Relaxed structures: R-3m CuRhO2(10-14) on Fm-3m Mg2Si(110)

4 cells of CuRhO2(10-14) on 3 of Mg2Si(110), with [1-210] along [001]; the film is strained by +2.9% and +0.0% in the plane and −1.5% along its normal. The learned potential PET-MAD placed the film on the substrate, for up to three pairs of terminations. DFT then relaxed up to 6 Å on each side of the interface, with the rest of the substrate held and the rest of the film rigid, and the same atoms of each slab alone.

The interface (40 Cu, 60 Mg, 80 O, 40 Rh and 30 Si atoms), relaxed in r2SCAN+rVV10:
250
Lattice="0 6.3218 0 -13.4105 0 0 0 0 57.6" pbc="T T F"
Si -11.177 3.16 7.224
Si -6.707 3.16 7.224
Si -2.237 3.16 7.224
Mg -8.941 1.705 7.339
Mg -4.471 1.705 7.339
Mg -0.001 1.705 7.339
Mg -8.941 4.61 7.344
Mg -4.471 4.61 7.344
Mg -0.001 4.61 7.344
Si -8.939 0.001 9.44
Si -4.469 0.001 9.44
Si 0.001 0.001 9.44
Mg -11.174 1.607 9.462
Mg -6.704 1.607 9.462
Mg -2.234 1.607 9.462
Mg -11.174 4.716 9.463
Mg -6.704 4.716 9.463
Mg -2.233 4.716 9.463
Mg -8.94 1.58 11.714
Mg -4.47 1.58 11.714
Mg 0 1.58 11.714
Si -11.175 3.161 11.714
Si -6.705 3.161 11.714
Si -2.235 3.161 11.714
Mg -8.94 4.741 11.714
Mg -4.47 4.741 11.714
Mg 0 4.741 11.714
Si -8.94 0 13.949
Si -4.47 0 13.949
Si 0 0 13.949
Mg -11.175 1.58 13.949
Mg -6.705 1.58 13.949
Mg -2.235 1.58 13.949
Mg -11.175 4.741 13.949
Mg -6.705 4.741 13.949
Mg -2.235 4.741 13.949
Mg -8.94 1.58 16.184
Mg -4.47 1.58 16.184
Mg 0 1.58 16.184
Si -11.175 3.161 16.184
Si -6.705 3.161 16.184
Si -2.235 3.161 16.184
Mg -8.94 4.741 16.184
Mg -4.47 4.741 16.184
Mg 0 4.741 16.184
Si -8.94 0 18.419
Si -4.47 0 18.419
Si 0 0 18.419
Mg -11.175 1.58 18.419
Mg -6.705 1.58 18.419
Mg -2.235 1.58 18.419
Mg -11.175 4.741 18.419
Mg -6.705 4.741 18.419
Mg -2.235 4.741 18.419
Mg -8.94 1.58 20.655
Mg -4.47 1.58 20.655
Mg 0 1.58 20.655
Si -11.175 3.161 20.655
Si -6.705 3.161 20.655
Si -2.235 3.161 20.655
Mg -8.94 4.741 20.655
Mg -4.47 4.741 20.655
Mg 0 4.741 20.655
Si 0.001 0 22.791
Si -4.512 0.001 22.905
Mg -11.116 1.563 22.864
Mg -2.277 1.569 22.853
Mg -11.116 4.76 22.864
Mg -2.277 4.753 22.853
Si -8.889 0.001 22.984
Mg -6.714 1.597 22.956
Mg -6.714 4.726 22.956
Mg -0.038 1.618 24.922
Mg -0.038 4.705 24.924
Si -11.129 3.162 24.974
Si -2.274 3.161 25.039
Mg -4.49 1.581 25.157
Mg -4.49 4.743 25.157
Mg -8.831 1.579 25.343
Mg -8.83 4.746 25.344
Si -6.642 3.163 25.58
Si -0.128 0.002 26.954
Mg -11.36 4.678 27.148
Mg -11.364 1.654 27.15
Mg -2.194 1.692 27.378
Mg -2.201 4.644 27.371
Si -4.65 0.002 27.512
Si -8.891 0.003 27.797
O -10.59 0.006 28.211
O -3.092 0.008 28.297
Mg -6.599 1.587 28.264
O -10.889 3.166 28.305
O -3.061 3.168 28.339
Mg -6.6 4.739 28.265
Cu -0.098 1.236 28.838
Cu -0.1 5.086 28.835
Rh -3.988 1.605 29.392
Rh -3.987 4.731 29.392
Rh -11.07 1.591 29.669
Rh -11.071 4.743 29.668
Cu -8.734 1.536 29.92
Cu -8.734 4.797 29.92
O -6.902 1.631 30.233
O -6.902 4.704 30.234
O -4.616 0.007 30.546
O -4.625 3.169 30.493
O -0.503 1.622 30.555
O -0.503 4.71 30.555
O -11.402 0.005 30.884
O -11.422 3.167 30.859
Rh -6.404 0.006 31.444
Rh -6.392 3.167 31.464
Rh -13.254 0.005 31.627
Rh -13.25 3.166 31.638
Cu -3.173 3.169 31.646
Cu -3.189 0.006 31.705
Cu -9.793 3.167 31.726
Cu -9.82 0.006 31.79
O -8.165 0.006 32.542
O -8.152 3.167 32.532
O -1.618 0.006 32.616
O -1.621 3.167 32.611
O -6 1.57 32.742
O -6 4.764 32.742
O -12.757 1.575 32.871
O -12.757 4.757 32.871
Cu -4.45 1.561 33.727
Cu -4.45 4.777 33.727
Cu -11.195 1.57 33.813
Rh -7.793 1.585 33.783
Rh -1.149 1.585 33.824
Rh -7.793 4.75 33.783
Rh -1.149 4.749 33.824
Cu -11.195 4.766 33.813
O -9.636 1.59 34.763
O -2.93 1.59 34.763
O -9.636 4.751 34.763
O -2.93 4.751 34.763
O -7.438 0.005 35.051
O -0.733 0.005 35.051
O -7.438 3.166 35.051
O -0.733 3.166 35.051
Cu -12.591 0.005 36.017
Rh -9.241 0.008 36.02
Cu -5.886 0.005 36.017
Rh -2.536 0.008 36.02
Cu -12.591 3.165 36.017
Rh -9.241 3.169 36.02
Cu -5.886 3.165 36.017
Rh -2.536 3.169 36.02
O -11.043 0.01 36.988
O -4.337 0.01 36.988
O -11.043 3.171 36.988
O -4.337 3.171 36.988
O -8.845 1.586 37.276
O -2.14 1.586 37.276
O -8.845 4.747 37.276
O -2.14 4.747 37.276
Rh -10.648 1.588 38.245
Cu -7.293 1.585 38.242
Rh -3.943 1.588 38.245
Cu -0.588 1.585 38.242
Rh -10.648 4.749 38.245
Cu -7.293 4.746 38.242
Rh -3.943 4.749 38.245
Cu -0.588 4.746 38.242
O -12.449 1.59 39.213
O -5.744 1.59 39.213
O -12.449 4.751 39.213
O -5.744 4.751 39.213
O -10.252 0.005 39.501
O -3.547 0.005 39.501
O -10.252 3.166 39.501
O -3.547 3.166 39.501
Rh -12.055 0.008 40.47
Cu -8.7 0.005 40.467
Rh -5.349 0.008 40.47
Cu -1.995 0.005 40.467
Rh -12.055 3.169 40.47
Cu -8.7 3.165 40.467
Rh -5.349 3.169 40.47
Cu -1.995 3.165 40.467
O -7.151 0.01 41.438
O -0.446 0.01 41.438
O -7.151 3.171 41.438
O -0.446 3.171 41.438
O -11.659 1.586 41.726
O -4.954 1.586 41.726
O -11.659 4.747 41.726
O -4.954 4.747 41.726
Cu -10.107 1.585 42.692
Rh -6.756 1.588 42.695
Cu -3.402 1.585 42.692
Rh -0.051 1.588 42.695
Cu -10.107 4.746 42.692
Rh -6.756 4.749 42.695
Cu -3.402 4.746 42.692
Rh -0.051 4.749 42.695
O -8.558 1.59 43.663
O -1.853 1.59 43.663
O -8.558 4.751 43.663
O -1.853 4.751 43.663
O -13.066 0.005 43.951
O -6.361 0.005 43.951
O -13.066 3.166 43.951
O -6.361 3.166 43.951
Cu -11.514 0.005 44.916
Rh -8.163 0.008 44.92
Cu -4.809 0.005 44.916
Rh -1.458 0.008 44.92
Cu -11.514 3.165 44.916
Rh -8.163 3.169 44.92
Cu -4.809 3.165 44.916
Rh -1.458 3.169 44.92
O -9.965 0.007 45.886
O -3.26 0.007 45.886
O -9.965 3.168 45.886
O -3.26 3.168 45.886
O -7.753 1.589 46.149
O -1.048 1.589 46.149
O -7.753 4.75 46.149
O -1.048 4.75 46.149
Cu -12.855 1.588 47.058
Cu -6.15 1.588 47.058
Cu -12.855 4.749 47.058
Cu -6.15 4.749 47.058
Rh -9.539 1.587 47.169
Rh -2.834 1.587 47.169
Rh -9.539 4.748 47.169
Rh -2.834 4.748 47.169
O -11.31 1.585 48.042
O -4.605 1.585 48.042
O -11.31 4.746 48.042
O -4.605 4.746 48.042
O -9.054 0.005 48.326
O -2.349 0.005 48.326
O -9.054 3.166 48.326
O -2.349 3.166 48.326
Cu -7.298 0.005 48.751
Cu -0.593 0.005 48.751
Cu -7.298 3.166 48.751
Cu -0.593 3.166 48.751
Rh -11.698 0.004 49.34
Rh -4.992 0.004 49.34
Rh -11.698 3.165 49.34
Rh -4.992 3.165 49.34
O -11.837 1.585 50.396
O -5.131 1.585 50.396
O -11.837 4.746 50.396
O -5.131 4.746 50.396

The strained slab of R-3m CuRhO2(10-14) alone (40 Cu, 80 O and 40 Rh atoms), relaxed in r2SCAN+rVV10:
160
Lattice="0 6.3218 0 -13.4105 0 0 0 0 35.84" pbc="T T F"
O -10.874 0.005 6.904
O -4.169 0.005 6.904
O -10.874 3.166 6.904
O -4.168 3.166 6.904
Rh -11.03 1.586 7.93
Rh -4.325 1.586 7.93
Rh -11.03 4.747 7.93
Rh -4.325 4.747 7.93
Cu -8.704 1.587 8.525
Cu -1.999 1.587 8.525
Cu -8.704 4.747 8.525
Cu -1.999 4.747 8.525
O -6.93 1.587 8.939
O -0.224 1.587 8.938
O -6.93 4.747 8.939
O -0.224 4.747 8.939
O -11.38 0.005 9.24
O -4.675 0.005 9.24
O -11.38 3.166 9.241
O -4.675 3.166 9.241
Rh -13.163 0.006 10.111
Rh -6.458 0.006 10.111
Rh -13.163 3.167 10.111
Rh -6.458 3.167 10.111
Cu -9.837 0.006 10.229
Cu -3.132 0.006 10.229
Cu -9.837 3.167 10.229
Cu -3.132 3.167 10.229
O -8.239 0.007 11.14
O -1.534 0.007 11.14
O -8.239 3.168 11.14
O -1.533 3.168 11.14
O -12.73 1.587 11.386
O -6.024 1.587 11.386
O -12.73 4.747 11.386
O -6.024 4.747 11.386
Cu -11.18 1.589 12.351
Rh -7.822 1.588 12.364
Cu -4.475 1.589 12.351
Rh -1.116 1.588 12.364
Cu -11.18 4.75 12.351
Rh -7.822 4.749 12.364
Cu -4.475 4.75 12.351
Rh -1.116 4.749 12.364
O -9.633 1.591 13.327
O -2.927 1.591 13.327
O -9.633 4.752 13.327
O -2.927 4.752 13.327
O -7.435 0.007 13.615
O -0.73 0.007 13.615
O -7.435 3.167 13.615
O -0.73 3.167 13.615
Cu -12.588 0.006 14.58
Rh -9.238 0.009 14.584
Cu -5.883 0.006 14.58
Rh -2.533 0.009 14.584
Cu -12.588 3.167 14.58
Rh -9.238 3.17 14.584
Cu -5.883 3.167 14.58
Rh -2.533 3.17 14.584
O -11.039 0.011 15.552
O -4.334 0.011 15.552
O -11.039 3.172 15.552
O -4.334 3.172 15.552
O -8.842 1.587 15.84
O -2.137 1.587 15.84
O -8.842 4.748 15.84
O -2.137 4.748 15.84
Rh -10.645 1.589 16.808
Cu -7.29 1.586 16.805
Rh -3.939 1.589 16.808
Cu -0.585 1.586 16.805
Cu -7.29 4.747 16.805
Cu -0.585 4.747 16.805
Rh -10.645 4.75 16.808
Rh -3.939 4.75 16.808
O -12.446 1.591 17.777
O -5.741 1.591 17.777
O -12.446 4.752 17.777
O -5.741 4.752 17.777
O -10.249 0.007 18.065
O -3.544 0.007 18.065
O -10.249 3.167 18.065
O -3.544 3.167 18.065
Rh -12.052 0.009 19.034
Cu -8.697 0.006 19.03
Rh -5.346 0.009 19.034
Cu -1.992 0.006 19.03
Rh -12.052 3.17 19.034
Cu -8.697 3.167 19.03
Rh -5.346 3.17 19.034
Cu -1.992 3.167 19.03
O -7.148 0.011 20.002
O -0.443 0.011 20.002
O -7.148 3.172 20.002
O -0.443 3.172 20.002
O -11.656 1.587 20.29
O -4.951 1.587 20.29
O -11.656 4.748 20.29
O -4.951 4.748 20.29
Cu -10.104 1.586 21.255
Rh -6.753 1.589 21.259
Cu -3.399 1.586 21.255
Rh -0.048 1.589 21.259
Cu -10.104 4.747 21.255
Cu -3.399 4.747 21.255
Rh -6.753 4.75 21.259
Rh -0.048 4.75 21.259
O -8.555 1.591 22.227
O -1.85 1.591 22.227
O -8.555 4.752 22.227
O -1.85 4.752 22.227
O -13.063 0.007 22.515
O -6.358 0.007 22.515
O -13.063 3.167 22.515
O -6.358 3.167 22.515
Cu -11.511 0.006 23.48
Rh -8.16 0.009 23.483
Cu -4.806 0.006 23.48
Rh -1.455 0.009 23.483
Cu -11.511 3.167 23.48
Rh -8.16 3.17 23.483
Cu -4.806 3.167 23.48
Rh -1.455 3.17 23.483
O -9.962 0.008 24.449
O -3.257 0.008 24.449
O -9.962 3.169 24.449
O -3.257 3.169 24.449
O -7.75 1.59 24.712
O -1.045 1.59 24.712
O -7.75 4.751 24.712
O -1.045 4.751 24.712
Cu -12.852 1.589 25.622
Cu -6.147 1.589 25.622
Cu -12.852 4.75 25.622
Cu -6.147 4.75 25.622
Rh -9.536 1.588 25.733
Rh -2.831 1.588 25.733
Rh -9.536 4.749 25.733
Rh -2.831 4.749 25.733
O -11.307 1.586 26.605
O -4.602 1.586 26.605
O -11.307 4.747 26.605
O -4.602 4.747 26.605
O -9.051 0.007 26.89
O -2.346 0.007 26.89
O -9.051 3.167 26.89
O -2.346 3.167 26.89
Cu -7.295 0.006 27.314
Cu -0.59 0.006 27.314
Cu -7.295 3.167 27.314
Cu -0.59 3.167 27.314
Rh -11.694 0.005 27.904
Rh -4.989 0.005 27.904
Rh -11.694 3.166 27.904
Rh -4.989 3.166 27.904
O -11.834 1.586 28.959
O -5.128 1.586 28.959
O -11.834 4.747 28.959
O -5.128 4.747 28.959
